Relaxed surfaces of CuTe7La8 (Fm-3m)

Miller indices refer to the conventional cell with roughly a = 12.9 Å. A slab's termination, or an adsorbate's site, needn't be the most stable one. Unless it was free, the lattice is the bulk crystal's, which may come from another functional.

A (100) slab with N added as an adsorbate (2 Cu, 16 La, 1 N and 14 Te atoms), relaxed in RPBE with the first 17 atoms held:
33
Lattice="9.2089 0 0 0 9.2089 0 0 0 25.5553" pbc="T T F"
Te 2.296 2.296 6.51
Te 6.913 2.296 6.51
Te 2.296 6.913 6.51
Te 6.913 6.913 6.51
La 0 0 6.872
La 4.604 0 6.891
La 0 4.604 6.891
La 4.604 4.604 7.121
Te 0 0 9.974
Te 4.604 0 9.974
La 2.407 2.407 9.974
La 6.802 2.407 9.974
Te 0 4.604 9.974
Cu 4.604 4.604 9.974
La 2.407 6.802 9.974
La 6.802 6.802 9.974
La 4.604 4.604 13.082
Te 2.335 2.271 13.201
Te 6.9 2.309 13.154
La 0.05 4.598 13.23
Te 2.321 6.888 13.212
Te 6.938 6.874 13.201
La 4.61 9.159 13.23
La 9.198 0.011 13.566
N 8.677 0.532 15.706
La 2.263 2.018 16.324
La 7.182 2.027 16.3
La 7.191 6.945 16.324
La 2.504 6.705 16.379
Te 4.776 4.433 16.501
Te 0.136 4.467 16.693
Te 4.742 9.073 16.693
Cu 0.539 8.67 16.879

A (100) slab with N added as an adsorbate (2 Cu, 16 La, 1 N and 14 Te atoms), relaxed in RPBE with the first 24 atoms held:
33
Lattice="9.2089 0 0 0 9.2089 0 0 0 25.5553" pbc="T T F"
Te 4.604 0 6.324
Te 0 4.604 6.324
Te 4.604 4.604 6.59
La 2.239 2.239 6.719
La 6.97 2.239 6.719
La 2.239 6.97 6.719
La 6.97 6.97 6.719
Cu 0 0 6.77
La 0 0 9.678
La 4.604 0 9.826
Te 2.302 2.302 9.826
Te 6.907 2.302 9.826
La 0 4.604 9.826
Te 2.302 6.907 9.826
Te 6.907 6.907 9.826
La 4.604 4.604 9.974
Te 0 0 13.082
Te 4.604 0 13.082
La 2.407 2.407 13.082
La 6.802 2.407 13.082
Te 0 4.604 13.082
Cu 4.604 4.604 13.082
La 2.407 6.802 13.082
La 6.802 6.802 13.082
La 4.604 4.514 15.949
La 4.604 0.251 16.166
Te 2.566 6.981 16.297
Te 6.643 6.981 16.297
Te 2.232 2.363 16.686
Te 6.977 2.363 16.686
La 0 8.821 17.241
La 0 5.181 17.317
N 0 7.012 18.307

A (100) slab with N added as an adsorbate (2 Cu, 16 La, 1 N and 14 Te atoms), relaxed in RPBE with the first 17 atoms held:
33
Lattice="9.2089 0 0 0 9.2089 0 0 0 25.5553" pbc="T T F"
Te 2.296 2.296 6.51
Te 6.913 2.296 6.51
Te 2.296 6.913 6.51
Te 6.913 6.913 6.51
La 0 0 6.872
La 4.604 0 6.891
La 0 4.604 6.891
La 4.604 4.604 7.121
Te 0 0 9.974
Te 4.604 0 9.974
La 2.407 2.407 9.974
La 6.802 2.407 9.974
Te 0 4.604 9.974
Cu 4.604 4.604 9.974
La 2.407 6.802 9.974
La 6.802 6.802 9.974
La 4.604 4.604 13.082
La 4.647 0 13.217
Te 2.352 2.276 13.213
Te 6.945 2.352 13.162
La 0.1 4.604 13.237
Te 2.352 6.933 13.213
Te 6.945 6.857 13.162
La 9.184 0 13.54
N 8.056 0 15.639
La 7.261 2.004 16.292
La 7.261 7.204 16.292
La 2.539 2.292 16.367
La 2.539 6.917 16.367
Cu 0.668 0 16.51
Te 4.849 4.604 16.461
Te 0.197 4.604 16.658
Te 4.743 0 16.907

A (100) slab (2 Cu, 16 La and 14 Te atoms), relaxed in RPBE with the first 17 atoms held:
32
Lattice="9.2089 0 0 0 9.2089 0 0 0 25.5553" pbc="T T F"
Te 2.296 2.296 6.51
Te 6.913 2.296 6.51
Te 2.296 6.913 6.51
Te 6.913 6.913 6.51
La 0 0 6.872
La 4.604 0 6.891
La 0 4.604 6.891
La 4.604 4.604 7.121
Te 0 0 9.974
Te 4.604 0 9.974
La 2.407 2.407 9.974
La 6.802 2.407 9.974
Te 0 4.604 9.974
Cu 4.604 4.604 9.974
La 2.407 6.802 9.974
La 6.802 6.802 9.974
La 4.604 4.604 13.082
Te 2.305 2.309 13.17
Te 6.902 2.307 13.17
Te 2.307 6.902 13.169
Te 6.9 6.904 13.17
La 4.6 -0.001 13.256
La 9.208 0.001 13.342
La 0.001 4.609 13.256
Cu 9.203 0.005 16.239
La 2.245 2.248 16.281
La 6.961 2.248 16.281
La 2.249 6.959 16.28
La 6.961 6.964 16.281
Te 4.602 4.607 16.451
Te 4.602 0.001 16.73
Te -0.001 4.607 16.73
